Relaxed point defects in AlGaMg4Na2Te8 (P1)

Each is one defect in a periodic cell, named by the atoms that it adds and removes. Nearby atoms may have rearranged, and its site needn't be the most stable one. Unless it was free, the lattice is the bulk crystal's, which may come from another functional.

One Te vacancy (Al3Ga3Mg12Na6Te23, charge +2), relaxed in r2SCAN+rVV10:
47
Lattice="0.0367 8.0282 -7.4729 9.0406 0.0063 -7.4696 -8.9728 -8.0221 -7.463" pbc="T T T"
Te 0.218 -0.928 -19.913
Al 0.006 1.361 -18.67
Te 0.107 -6.584 -16.068
Te 2.314 -2.243 -16.078
Te -0.236 1.379 -16.058
Te -2.161 -2.848 -15.834
Te -4.577 1.003 -15.777
Ga -4.256 -1.543 -15.051
Mg -0.028 -1.167 -15.02
Mg -2.121 -5.509 -14.843
Na 2.247 2.464 -14.81
Mg -2.397 2.577 -14.784
Mg -7.191 -0.2 -14.61
Te 4.446 -1.382 -12.37
Te -4.529 -1.312 -12.43
Te 4.371 6.745 -12.315
Te 0.046 -1.056 -12.239
Te -2.237 -5.542 -12.096
Te 6.848 2.502 -12.081
Te -2.156 2.641 -11.97
Te 2.142 -5.302 -11.886
Te 2.126 2.738 -11.828
Mg -6.789 -2.538 -11.382
Mg 4.414 1.191 -11.363
Na 6.946 5.435 -11.438
Mg 2.18 -2.534 -11.282
Mg -4.485 1.234 -11.27
Na -2.203 -2.698 -11.198
Al -0.013 1.321 -11.187
Mg 2.186 5.469 -11.164
Mg -4.6 -6.719 -11.137
Te 5.009 0.729 -8.63
Te 0.187 1.112 -8.556
Te 2.252 -2.699 -8.429
Te -4.368 1.115 -8.449
Te 2.444 5.455 -8.4
Te -2.456 -2.798 -8.217
Na 2.675 2.57 -7.648
Mg -0.112 -1.459 -7.458
Ga -4.541 -1.338 -7.534
Na -6.73 -4.896 -7.427
Ga 3.748 -0.99 -7.297
Mg -2.057 1.735 -7.207
Te 0.011 -1.077 -4.658
Te 2.15 2.743 -4.617
Al 0.067 1.391 -3.739
Na -2.259 -2.519 -3.327

One Te vacancy (Al3Ga3Mg12Na6Te23, charge -2), relaxed in r2SCAN+rVV10:
47
Lattice="0.0367 8.0282 -7.4729 9.0406 0.0063 -7.4696 -8.9728 -8.0221 -7.463" pbc="T T T"
Te 0.126 -1.067 -19.641
Al 0.076 1.369 -18.675
Te -0.053 -6.644 -16.077
Te 0.076 1.337 -16.052
Te 2.631 -2.117 -15.867
Te -4.342 1.184 -15.899
Te -2.301 -2.689 -15.662
Te 6.726 5.174 -15.521
Na 2.812 2.336 -15.194
Mg 0.136 -1.259 -15.021
Mg -2.119 2.643 -14.981
Mg -2.275 -5.421 -14.914
Ga -4.426 -1.228 -14.858
Te 6.776 2.289 -12.392
Te 4.539 6.719 -12.272
Te -4.544 -1.056 -12.235
Te 0.147 -1.122 -12.204
Te -2.069 2.485 -12.208
Te -2.171 -5.52 -12.118
Te 4.482 -1.482 -12.073
Te 2.14 -5.267 -11.959
Te 2.274 2.649 -12.001
Al 0.072 1.319 -11.282
Na 6.868 5.107 -11.282
Mg -4.548 -6.765 -11.219
Na -2.232 -2.632 -11.178
Mg 2.343 5.395 -11.234
Mg 2.233 -2.597 -11.06
Mg -6.694 -2.416 -11.121
Mg 4.553 1.076 -11.137
Mg -4.442 1.52 -10.773
Te -0.215 1.288 -8.66
Te 2.377 5.612 -8.407
Te 2.386 -2.618 -8.254
Te 4.504 1.112 -8.324
Te -2.216 -2.731 -8.196
Mg -2.931 1.928 -8.085
Na -6.673 -5.031 -7.564
Ga 4.587 -1.388 -7.46
Mg 0.027 -1.28 -7.52
Mg -0.06 6.808 -7.524
Na 2.095 2.751 -7.428
Ga -4.063 -0.718 -7.284
Te 0.173 -1.094 -4.697
Te 2.099 2.815 -4.387
Al -0.079 1.353 -3.798
Na -2.107 -2.748 -3.597

One Te vacancy (Al3Ga3Mg12Na6Te23, charge +1, atomic moments summing to 0.5 μB), relaxed in r2SCAN+rVV10:
47
Lattice="0.0367 8.0282 -7.4729 9.0406 0.0063 -7.4696 -8.9728 -8.0221 -7.463" pbc="T T T"
Te 0.184 -0.974 -19.899
Al 0.01 1.338 -18.684
Te 0.176 -6.567 -16.089
Te 2.293 -2.213 -16.115
Te -0.185 1.396 -16.061
Te -2.162 -2.892 -15.777
Te -4.511 0.997 -15.779
Ga -4.258 -1.555 -15.046
Mg -0.048 -1.161 -15.029
Mg -2.155 -5.638 -14.908
Mg -2.354 2.597 -14.788
Na 2.277 2.521 -14.747
Mg -7.15 -0.152 -14.511
Te -4.563 -1.269 -12.422
Te 4.369 -1.343 -12.398
Te 0.011 -1.021 -12.252
Te 4.422 6.67 -12.342
Te -2.222 -5.569 -12.128
Te 6.901 2.466 -12.093
Te 2.137 -5.329 -11.97
Te -2.134 2.725 -11.968
Te 2.168 2.756 -11.759
Mg -6.799 -2.593 -11.413
Na 6.916 5.378 -11.373
Mg 2.127 -2.545 -11.256
Mg -4.459 1.29 -11.283
Mg -4.553 -6.858 -11.166
Na -2.224 -2.713 -11.228
Mg 4.467 1.204 -11.249
Al -0.005 1.361 -11.188
Mg 2.254 5.521 -11.128
Te 5.089 0.544 -8.629
Te 0.192 1.107 -8.57
Te 2.261 -2.74 -8.471
Te -4.374 1.135 -8.465
Te 2.414 5.48 -8.344
Te -2.477 -2.781 -8.236
Na 2.779 2.534 -7.754
Na -6.656 -4.876 -7.513
Mg -0.047 -1.517 -7.515
Ga -4.562 -1.319 -7.547
Mg -2.051 1.701 -7.214
Ga 3.172 -0.598 -7.134
Te 0.006 -1.133 -4.67
Te 2.214 2.686 -4.654
Al 0.116 1.34 -3.772
Na -2.367 -2.359 -3.211

One Mg vacancy (Al3Ga3Mg11Na6Te24, charge -2), loosely relaxed in r2SCAN+rVV10:
47
Lattice="0.0367 8.0282 -7.4729 9.0406 0.0063 -7.4696 -8.9728 -8.0221 -7.463" pbc="T T T"
Te 0.177 -1.128 -19.643
Al 0.16 1.315 -18.661
Te 0.043 -6.658 -16.051
Te -0.071 1.281 -16.031
Te 2.434 -2.431 -15.912
Te 4.617 1.116 -15.887
Te -4.424 1.137 -15.85
Te -2.242 -2.697 -15.623
Te 6.728 5.326 -15.634
Na 2.293 2.851 -15.01
Mg -2.206 -5.442 -14.917
Ga -4.406 -1.317 -14.903
Mg -2.226 2.617 -14.922
Mg 0.107 -1.199 -14.813
Te 4.272 -1.482 -12.319
Te -4.441 -1.365 -12.276
Te 4.512 6.714 -12.277
Te 6.828 2.388 -12.154
Te -2.111 -5.59 -12.124
Te 0.357 -1.053 -12.101
Te -2.198 2.513 -12.13
Te 2.176 2.752 -11.932
Te 2.152 -5.239 -11.726
Na -1.924 -2.679 -11.25
Mg 4.434 1.051 -11.298
Al -0.006 1.319 -11.277
Mg -4.478 -6.784 -11.188
Mg -6.695 -2.572 -11.203
Mg -4.59 1.242 -11.231
Na 6.863 5.242 -11.188
Mg 2.295 5.451 -11.215
Te 2.431 -2.385 -8.611
Te -0.081 1.328 -8.621
Te 4.663 1.099 -8.459
Te 2.38 5.571 -8.401
Te -2.28 -2.707 -8.225
Mg 0.118 -1.262 -7.574
Ga 4.458 -1.346 -7.458
Mg -2.265 2.577 -7.498
Na 2.312 2.683 -7.51
Mg -0.009 6.814 -7.505
Ga -4.408 -1.304 -7.369
Na -6.706 -5.197 -7.224
Te 0.111 -1.103 -4.723
Te 2.157 2.711 -4.475
Al 0.009 1.322 -3.754
Na -2.307 -2.624 -3.748

One Mg vacancy (Al3Ga3Mg11Na6Te24, charge -1, atomic moments summing to 0.6 μB), relaxed in r2SCAN+rVV10:
47
Lattice="0.0367 8.0282 -7.4729 9.0406 0.0063 -7.4696 -8.9728 -8.0221 -7.463" pbc="T T T"
Te 0.186 -1.129 -19.655
Al 0.188 1.317 -18.684
Te -0.048 1.317 -16.052
Te 0.035 -6.661 -16.035
Te 2.407 -2.504 -15.969
Te 4.587 1.146 -15.913
Te -4.421 1.118 -15.848
Te 6.694 5.329 -15.688
Te -2.218 -2.693 -15.621
Na 2.288 2.906 -15.05
Mg 0.122 -1.197 -14.952
Mg -2.182 -5.428 -14.879
Ga -4.381 -1.323 -14.882
Mg -2.236 2.592 -14.943
Te -4.353 -1.448 -12.25
Te 3.968 -1.326 -12.34
Te 4.511 6.715 -12.279
Te 0.622 -1.044 -12.189
Te -2.137 2.354 -12.157
Te 6.836 2.375 -12.187
Te -2.084 -5.553 -12.086
Te 2.215 2.836 -11.955
Te 2.205 -5.247 -11.735
Mg -6.683 -2.613 -11.286
Mg -4.586 1.161 -11.257
Al 0.13 1.368 -11.257
Mg -4.462 -6.783 -11.191
Mg 4.444 1.205 -11.233
Na 6.87 5.225 -11.191
Mg 2.283 5.524 -11.162
Na -1.765 -2.685 -11.1
Te 2.383 -2.327 -8.596
Te -0.082 1.302 -8.629
Te 4.687 1.112 -8.435
Te 2.396 5.565 -8.362
Te -2.342 -2.663 -8.055
Ga -4.552 -1.264 -7.452
Ga 4.448 -1.339 -7.454
Mg -2.269 2.592 -7.529
Na 2.318 2.666 -7.522
Mg -0.021 6.804 -7.52
Mg 0.11 -1.237 -7.446
Na -6.709 -5.264 -7.222
Te -0.001 -1.156 -4.619
Te 2.145 2.66 -4.49
Na -2.524 -2.755 -3.818
Al -0.005 1.305 -3.728

One Ga vacancy (Al3Ga2Mg12Na6Te24, charge -3), relaxed in r2SCAN+rVV10:
47
Lattice="0.0367 8.0282 -7.4729 9.0406 0.0063 -7.4696 -8.9728 -8.0221 -7.463" pbc="T T T"
Te 0.159 -1.028 -19.729
Al 0.115 1.365 -18.652
Te 0.038 -6.605 -16.062
Te 0.019 1.183 -16.059
Te 2.388 -2.401 -15.939
Te -4.304 1.139 -15.871
Te 6.754 5.327 -15.702
Te -2.366 -2.732 -15.631
Mg 0.098 -1.398 -14.99
Mg -2.042 2.645 -14.979
Na 2.481 2.564 -15.002
Mg -2.205 -5.439 -14.89
Ga -4.462 -1.274 -14.875
Te 4.339 -1.334 -12.415
Te -4.595 -1.252 -12.284
Te 4.544 6.68 -12.28
Te 6.866 2.433 -12.2
Te -2.091 2.462 -12.162
Te -2.131 -5.509 -12.096
Te 0.07 -1.129 -12.149
Te 2.16 -5.227 -11.883
Te 2.216 2.689 -11.908
Mg 2.288 5.418 -11.255
Mg -4.479 -6.797 -11.188
Mg 4.525 1.037 -11.249
Al 0.045 1.302 -11.211
Na 6.952 5.255 -11.174
Mg -6.809 -2.562 -11.12
Mg 2.327 -2.455 -11.1
Mg -4.476 1.348 -11.084
Na -2.241 -2.63 -10.983
Te 0.007 1.298 -8.583
Te 2.343 5.626 -8.451
Te -4.307 0.963 -8.449
Te 4.641 1.098 -8.406
Te 2.358 -2.504 -8.286
Te -2.276 -2.784 -8.065
Mg -2.334 2.523 -7.617
Mg -0.027 6.868 -7.574
Ga 4.553 -1.352 -7.463
Mg -0.099 -1.309 -7.513
Na 2.328 2.769 -7.514
Na -6.606 -5.123 -7.446
Te 0.108 -1.093 -4.665
Te 2.178 2.71 -4.499
Na -2.366 -2.653 -3.854
Al 0.015 1.354 -3.771

One Ga vacancy (Al3Ga2Mg12Na6Te24, charge -2, atomic moments summing to 0.5 μB), relaxed in r2SCAN+rVV10:
47
Lattice="0.0367 8.0282 -7.4729 9.0406 0.0063 -7.4696 -8.9728 -8.0221 -7.463" pbc="T T T"
Te 0.131 -1.007 -19.738
Al 0.075 1.402 -18.702
Te 0.016 1.272 -16.095
Te 0.093 -6.609 -16.018
Te 2.619 -2.073 -15.98
Te -4.304 1.144 -15.887
Te -2.247 -2.715 -15.698
Te 6.731 5.194 -15.664
Ga -4.394 -1.299 -14.961
Mg 0.147 -1.264 -14.995
Mg -2.178 -5.424 -14.911
Mg -2.073 2.644 -14.943
Na 2.43 2.587 -14.917
Te -4.499 -1.321 -12.363
Te 4.336 -1.326 -12.397
Te 4.517 6.71 -12.278
Te 0.071 -1.139 -12.166
Te 6.812 2.376 -12.16
Te -2.156 -5.462 -12.118
Te -2.134 2.45 -12.116
Te 2.137 -5.212 -11.961
Te 2.183 2.673 -11.866
Mg -4.56 1.264 -11.26
Na 6.906 5.243 -11.259
Mg -4.49 -6.76 -11.206
Mg -6.768 -2.44 -11.21
Mg 4.469 1.017 -11.168
Al 0.014 1.281 -11.196
Mg 2.293 5.413 -11.236
Mg 2.325 -2.461 -11.095
Na -2.196 -2.647 -10.911
Te -4.512 0.808 -8.561
Te -0.05 1.244 -8.561
Te 4.652 1.078 -8.357
Te 2.392 5.568 -8.438
Te 2.381 -2.529 -8.288
Te -2.276 -2.775 -7.999
Mg -0.015 6.805 -7.596
Na -6.513 -4.961 -7.518
Mg -0.056 -1.358 -7.465
Ga 4.581 -1.388 -7.45
Mg -2.394 2.323 -7.527
Na 2.296 2.713 -7.44
Te 0.122 -1.081 -4.633
Te 2.141 2.793 -4.406
Na -2.359 -2.647 -3.843
Al 0.003 1.359 -3.726

One Al vacancy (Al2Ga3Mg12Na6Te24, charge -3), relaxed in r2SCAN+rVV10:
47
Lattice="0.0367 8.0282 -7.4729 9.0406 0.0063 -7.4696 -8.9728 -8.0221 -7.463" pbc="T T T"
Te 0.366 -0.898 -19.681
Te -0.174 1.261 -16.183
Te 2.385 -2.474 -15.882
Te -4.5 1.142 -15.837
Te -2.27 -2.7 -15.669
Te 6.706 5.309 -15.69
Na 2.154 2.605 -15.117
Ga -4.4 -1.303 -14.916
Mg 0.045 -1.07 -14.916
Mg -2.172 2.427 -14.897
Mg -2.345 -5.404 -14.824
Te 4.569 -1.168 -12.358
Te -4.394 -1.368 -12.282
Te 4.514 6.659 -12.273
Te -2.166 -5.741 -12.189
Te 0.218 -1.138 -12.085
Te -2.1 2.426 -12.088
Te 6.892 2.592 -12.148
Te 2.172 2.752 -11.991
Te 2.303 -5.185 -11.767
Na -2.057 -2.985 -11.258
Mg -6.767 -2.504 -11.291
Mg -4.562 1.267 -11.302
Mg 4.525 1.35 -11.262
Mg -4.436 -6.752 -11.217
Mg 2.482 -2.587 -11.232
Al 0.082 1.302 -11.205
Mg 2.275 5.467 -11.217
Na 7.126 5.529 -11.233
Te -0.011 1.345 -8.562
Te 8.83 1.284 -8.583
Te -4.386 1.087 -8.463
Te 4.549 1.084 -8.48
Te 2.371 -2.463 -8.381
Te 2.388 5.544 -8.436
Te -2.318 -2.787 -8.175
Ga -4.462 -1.353 -7.526
Mg -0.025 -1.247 -7.527
Mg -2.271 2.579 -7.487
Ga 4.527 -1.329 -7.426
Mg 0.034 6.752 -7.367
Na 2.348 2.748 -7.341
Na -6.874 -5.315 -7.231
Te 0.095 -1.059 -4.716
Te 2.142 2.707 -4.361
Na -2.214 -2.738 -3.776
Al -0.016 1.368 -3.694

One Al vacancy (Al2Ga3Mg12Na6Te24, charge -2, atomic moments summing to 0.5 μB), relaxed in r2SCAN+rVV10:
47
Lattice="0.0367 8.0282 -7.4729 9.0406 0.0063 -7.4696 -8.9728 -8.0221 -7.463" pbc="T T T"
Te 0.098 -0.775 -19.747
Te -0.154 1.189 -16.172
Te -0.05 -6.644 -16.101
Te -4.465 1.123 -15.874
Te 2.356 -2.447 -15.841
Te 6.678 5.322 -15.714
Te -2.297 -2.745 -15.534
Na 2.162 2.569 -15.109
Mg -2.307 -5.505 -14.902
Ga -4.447 -1.303 -14.901
Mg -2.143 2.412 -14.909
Mg 0.027 -1.09 -14.817
Te -4.442 -1.363 -12.256
Te 4.585 -1.224 -12.345
Te 4.48 6.672 -12.29
Te -1.959 -5.986 -12.225
Te 6.902 2.621 -12.152
Te -2.065 2.43 -12.108
Te 0.222 -1.16 -12.02
Te 2.193 2.748 -11.983
Te -6.786 -5.156 -11.826
Te 2.32 -5.25 -11.763
Na -2.035 -3.071 -11.291
Mg -4.49 1.289 -11.259
Mg 4.544 1.318 -11.293
Mg -4.442 -6.769 -11.245
Mg 2.487 -2.642 -11.217
Mg -6.843 -2.288 -11.187
Al 0.103 1.306 -11.192
Mg 2.247 5.469 -11.215
Na 6.991 5.499 -11.104
Te -0.013 1.349 -8.558
Te 4.529 1.076 -8.492
Te 2.349 -2.502 -8.38
Te -4.369 1.077 -8.436
Te 2.326 5.576 -8.407
Te -2.331 -2.816 -8.208
Mg -0.04 -1.251 -7.558
Ga -4.452 -1.364 -7.507
Mg -2.261 2.594 -7.486
Mg -0.055 6.848 -7.51
Ga 4.493 -1.341 -7.45
Na 2.331 2.758 -7.355
Na -6.765 -5.291 -7.228
Te 0.122 -0.996 -4.747
Na -2.142 -2.731 -3.788
Al 0.039 1.44 -3.763

One interstitial Te atom (Al3Ga3Mg12Na6Te25, charge -2), loosely relaxed in r2SCAN+rVV10:
49
Lattice="0.0367 8.0282 -7.4729 9.0406 0.0063 -7.4696 -8.9728 -8.0221 -7.463" pbc="T T T"
Te 0.329 -0.878 -19.704
Al 0.195 1.574 -18.434
Te -0.056 0.675 -15.993
Te 2.366 -2.658 -15.889
Te -4.169 1.143 -15.919
Te 4.433 1.262 -15.891
Te -2.388 -2.906 -15.764
Te 6.974 5.288 -15.683
Mg -1.896 2.686 -15.115
Ga -4.35 -1.296 -14.986
Mg -2.14 -5.527 -14.921
Mg -0.027 -1.749 -14.881
Na 1.982 2.672 -14.906
Te -4.436 -1.317 -12.35
Te -2.062 -5.54 -12.178
Te 0.088 -1.072 -12.186
Te 6.89 2.449 -12.211
Te -2.065 2.568 -12.234
Te 4.723 6.718 -12.204
Te 4.2 -1.234 -12.123
Te 2.337 -5.281 -11.973
Te 2.219 2.773 -11.874
Mg -4.393 1.257 -11.25
Al 0.045 1.36 -11.267
Na 7.182 5.32 -11.263
Mg 2.378 5.537 -11.332
Mg -4.403 -6.746 -11.24
Mg -6.71 -2.491 -11.221
Mg 4.531 1.289 -11.14
Na -2.198 -2.695 -10.985
Mg 2.071 -2.652 -10.895
Te -0.04 -3.964 -9.301
Te 9.015 1.32 -8.712
Te -0.095 1.159 -8.646
Te 2.453 5.617 -8.51
Te 4.669 1.14 -8.358
Te 2.746 -2.459 -8.168
Te -2.748 -2.497 -7.97
Mg -0.02 -1.531 -7.731
Mg -2.283 2.514 -7.552
Na 2.237 2.726 -7.573
Na -6.59 -5.479 -7.456
Mg 0.156 6.839 -7.509
Ga 4.848 -1.294 -7.377
Ga -4.792 -1.151 -7.29
Te 0.169 -1.089 -4.853
Te 2.206 2.76 -4.52
Al 0.067 1.325 -3.868
Na -2.273 -2.561 -3.829

One interstitial Te atom (Al3Ga3Mg12Na6Te25, charge -1, atomic moments summing to 0.6 μB), relaxed in r2SCAN+rVV10:
49
Lattice="0.0367 8.0282 -7.4729 9.0406 0.0063 -7.4696 -8.9728 -8.0221 -7.463" pbc="T T T"
Te 0.209 -1.069 -19.837
Al 0.124 1.268 -18.653
Te 0.141 -6.61 -16.122
Te 0.071 0.77 -16.094
Te 2.404 -2.631 -15.998
Te -4.168 1.115 -15.949
Te 4.457 1.349 -15.915
Te -2.318 -2.865 -15.701
Mg -1.902 2.532 -15.055
Ga -4.317 -1.304 -14.969
Mg -2.086 -5.503 -14.868
Mg 0.044 -1.653 -14.923
Na 2.012 2.791 -14.901
Te -4.506 -1.241 -12.341
Te 4.753 6.676 -12.285
Te 4.054 -1.245 -12.231
Te -0.045 -1.121 -12.193
Te 6.909 2.37 -12.231
Te -2.058 2.528 -12.211
Te -2.06 -5.503 -12.105
Te 2.173 -5.279 -11.89
Te 2.219 2.718 -11.874
Mg -4.406 -6.802 -11.282
Mg -6.734 -2.545 -11.33
Mg -4.452 1.33 -11.263
Mg 2.457 5.476 -11.305
Mg 4.543 1.236 -11.173
Al 0.049 1.306 -11.25
Na 7.089 5.194 -11.203
Na -2.357 -2.641 -10.865
Mg 1.939 -2.627 -10.899
Te -0.279 -3.714 -9.013
Te -0.08 1.159 -8.631
Te 2.52 5.568 -8.495
Te 4.777 1.117 -8.396
Te -2.036 5.266 -8.359
Te 2.755 -2.386 -8.228
Mg 0.18 6.841 -7.682
Mg -2.226 2.546 -7.555
Na 2.311 2.66 -7.629
Te -2.705 -2.468 -7.53
Mg 0.112 -1.387 -7.488
Ga 4.935 -1.325 -7.457
Na -6.479 -5.385 -7.372
Ga -4.867 -1.044 -7.408
Te 0.221 -1.111 -4.677
Te 2.238 2.726 -4.576
Na -2.363 -2.547 -4.001
Al 0.109 1.346 -3.818

One interstitial Mg atom (Al3Ga3Mg13Na6Te24, charge +1, atomic moments summing to 0.5 μB), relaxed in r2SCAN+rVV10:
49
Lattice="0.0367 8.0282 -7.4729 9.0406 0.0063 -7.4696 -8.9728 -8.0221 -7.463" pbc="T T T"
Te 0.161 -1.068 -19.655
Al 0.035 1.348 -18.672
Te -0.094 1.255 -16.07
Te 6.826 5.355 -15.963
Te 2.367 -2.51 -15.775
Te -4.514 1.078 -15.844
Te 4.652 1.102 -15.821
Te -2.28 -2.662 -15.64
Na 2.267 2.682 -15.052
Mg -2.265 -5.324 -14.882
Ga -4.452 -1.351 -14.864
Mg 0.032 -1.245 -14.899
Mg -2.291 2.432 -14.924
Te 4.44 6.701 -12.291
Te -4.483 -1.474 -12.231
Te -2.254 2.106 -12.151
Te 6.844 2.5 -12.212
Te -2.17 -5.511 -12.106
Te 4.538 -1.174 -12.092
Te 0.257 -1.147 -12.123
Te 1.933 2.875 -12.048
Te -6.724 -5.213 -11.893
Te 2.182 -5.321 -11.828
Mg 4.235 1.515 -11.37
Mg -4.465 -6.833 -11.157
Al 0.013 1.265 -11.186
Na 6.828 5.352 -11.167
Mg 2.34 -2.61 -11.055
Mg -6.758 -2.507 -11.098
Mg -4.625 1.06 -11.131
Mg 2.243 5.518 -11.13
Na -2.041 -2.695 -10.979
Mg 6.742 -0.298 -10.196
Te 8.819 1.277 -8.662
Te 4.706 1.112 -8.613
Te 0.004 1.332 -8.572
Te 2.379 5.472 -8.364
Te 2.241 -2.477 -8.309
Te -2.29 -2.799 -7.946
Mg -2.22 2.624 -7.601
Ga 4.516 -1.385 -7.487
Mg 0.069 6.72 -7.483
Na -6.839 -5.347 -7.357
Ga -4.475 -1.344 -7.354
Mg -0.056 -1.187 -7.443
Na 2.409 2.637 -7.424
Na -2.132 -3.047 -4.648
Te 0.03 -0.952 -4.579
Al 0.092 1.557 -3.805

One interstitial Ga atom (Al3Ga4Mg12Na6Te24, charge +3), relaxed in r2SCAN+rVV10:
49
Lattice="0.0367 8.0282 -7.4729 9.0406 0.0063 -7.4696 -8.9728 -8.0221 -7.463" pbc="T T T"
Te 0.073 -1.119 -19.612
Al -0.126 1.29 -18.745
Ga 2.296 2.703 -16.498
Te -0.025 1.557 -16.052
Te -4.03 0.997 -15.961
Te 2.201 -2.349 -15.864
Te 4.526 1.288 -15.947
Te 6.71 5.245 -15.667
Te -2.35 -2.783 -15.633
Mg -2.345 -5.52 -15.006
Mg -0.144 -1.155 -14.966
Ga -4.467 -1.375 -14.939
Mg -2.306 2.874 -14.822
Na 4.324 3.777 -13.799
Te -4.584 -1.311 -12.327
Te 4.414 -1.338 -12.322
Te 4.465 6.562 -12.327
Te -2.279 -5.615 -12.222
Te -0.064 -1.037 -12.208
Te 6.776 2.347 -12.214
Te -2.141 2.677 -12.074
Te 2.1 2.705 -12.119
Te 2.109 -5.312 -11.745
Mg 2.119 -2.441 -11.361
Mg -4.388 1.226 -11.384
Na -2.263 -2.807 -11.304
Al -0.005 1.377 -11.285
Mg -4.557 -6.901 -11.245
Mg -6.78 -2.515 -11.193
Mg 4.352 1.199 -11.239
Mg 2.196 5.371 -11.182
Na 6.861 5.172 -11.141
Te 0.058 1.219 -8.667
Te 8.856 1.282 -8.585
Te 2.29 -2.683 -8.477
Te 4.404 1.017 -8.451
Te 2.314 5.563 -8.412
Te -2.572 -2.539 -8.318
Na -6.545 -5.354 -8.231
Mg -0.194 -1.299 -7.518
Ga 4.588 -1.347 -7.466
Mg -2.036 2.512 -7.525
Mg -0.028 6.792 -7.468
Ga -4.721 -1.255 -7.437
Na 2.248 2.775 -7.277
Te 0.169 -1.07 -4.79
Te 2.118 2.724 -4.272
Na -2.158 -2.485 -3.685
Al -0.045 1.296 -3.727

One interstitial Ga atom (Al3Ga4Mg12Na6Te24, charge +1), relaxed in r2SCAN+rVV10:
49
Lattice="0.0367 8.0282 -7.4729 9.0406 0.0063 -7.4696 -8.9728 -8.0221 -7.463" pbc="T T T"
Te 0.228 -1.063 -19.633
Al 0.096 1.354 -18.661
Te -0.01 -6.639 -16.064
Te -0.035 1.322 -16.056
Te -4.42 1.088 -15.903
Te 4.633 1.099 -15.853
Te 2.412 -2.456 -15.841
Te -2.263 -2.683 -15.687
Te 6.774 5.359 -15.706
Mg -2.253 2.53 -14.966
Mg -2.228 -5.355 -14.892
Ga -4.402 -1.325 -14.915
Mg 0.047 -1.211 -14.945
Na 2.317 2.72 -14.946
Te -4.439 -1.419 -12.295
Te 4.578 6.674 -12.301
Te 4.569 -1.322 -12.249
Te 0.262 -1.128 -12.161
Te -2.188 2.236 -12.194
Te 6.861 2.395 -12.153
Te -2.11 -5.535 -12.125
Te 2.082 2.789 -11.945
Te 2.226 -5.314 -11.848
Mg 4.324 1.292 -11.268
Mg -4.434 -6.815 -11.219
Mg -6.679 -2.527 -11.163
Mg -4.541 1.111 -11.18
Al 0.031 1.28 -11.211
Na 6.96 5.251 -11.222
Mg 2.349 5.485 -11.18
Na -2.036 -2.705 -11.106
Mg 2.364 -2.602 -11.145
Ga 6.784 -0.188 -10.136
Te -0.039 1.317 -8.595
Te 2.366 -2.455 -8.361
Te 4.583 1.141 -8.413
Te 2.398 5.561 -8.405
Te -2.308 -2.743 -8.099
Mg -0.015 -1.216 -7.481
Mg -2.242 2.562 -7.5
Mg 0.099 6.831 -7.462
Na -6.67 -5.275 -7.362
Ga -4.452 -1.334 -7.426
Ga 4.532 -1.328 -7.436
Na 2.262 2.761 -7.427
Te 0.176 -1.046 -4.669
Te 2.249 2.776 -4.435
Na -2.064 -2.995 -3.936
Al 0.13 1.427 -3.779

One interstitial Al atom (Al4Ga3Mg12Na6Te24, charge +3), relaxed in r2SCAN+rVV10:
49
Lattice="0.0367 8.0282 -7.4729 9.0406 0.0063 -7.4696 -8.9728 -8.0221 -7.463" pbc="T T T"
Te 0.058 -1.125 -19.611
Al -0.121 1.281 -18.732
Al 2.302 2.713 -16.536
Te 0.009 1.536 -16.047
Te 2.208 -2.351 -15.865
Te -4.089 1.021 -15.936
Te 4.505 1.296 -15.943
Te 6.717 5.249 -15.673
Te -2.352 -2.768 -15.612
Mg -2.353 -5.511 -14.993
Ga -4.477 -1.361 -14.937
Mg -0.129 -1.165 -14.949
Mg -2.291 2.845 -14.848
Na 4.342 3.78 -13.792
Te -4.604 -1.308 -12.325
Te 4.421 -1.334 -12.32
Te 4.465 6.577 -12.328
Te -2.27 -5.614 -12.207
Te -0.052 -1.04 -12.194
Te 6.777 2.356 -12.224
Te -2.134 2.664 -12.092
Te 2.11 2.709 -12.124
Te 2.116 -5.317 -11.759
Mg -4.375 1.222 -11.379
Na -2.275 -2.799 -11.322
Mg 2.132 -2.44 -11.346
Al 0.004 1.382 -11.283
Mg -4.554 -6.891 -11.226
Mg -6.794 -2.52 -11.194
Mg 4.361 1.205 -11.237
Mg 2.195 5.378 -11.191
Na 6.836 5.174 -11.114
Te 0.065 1.229 -8.667
Te 8.824 1.269 -8.593
Te 2.301 -2.696 -8.467
Te 4.399 1.027 -8.448
Te 2.318 5.558 -8.418
Te -2.56 -2.553 -8.326
Na -6.595 -5.351 -8.236
Mg -0.188 -1.296 -7.535
Ga 4.61 -1.333 -7.462
Mg -2.043 2.509 -7.543
Mg -0.018 6.787 -7.469
Ga -4.705 -1.275 -7.437
Na 2.246 2.78 -7.267
Te 0.163 -1.074 -4.802
Te 2.114 2.723 -4.267
Na -2.16 -2.506 -3.697
Al -0.05 1.291 -3.734
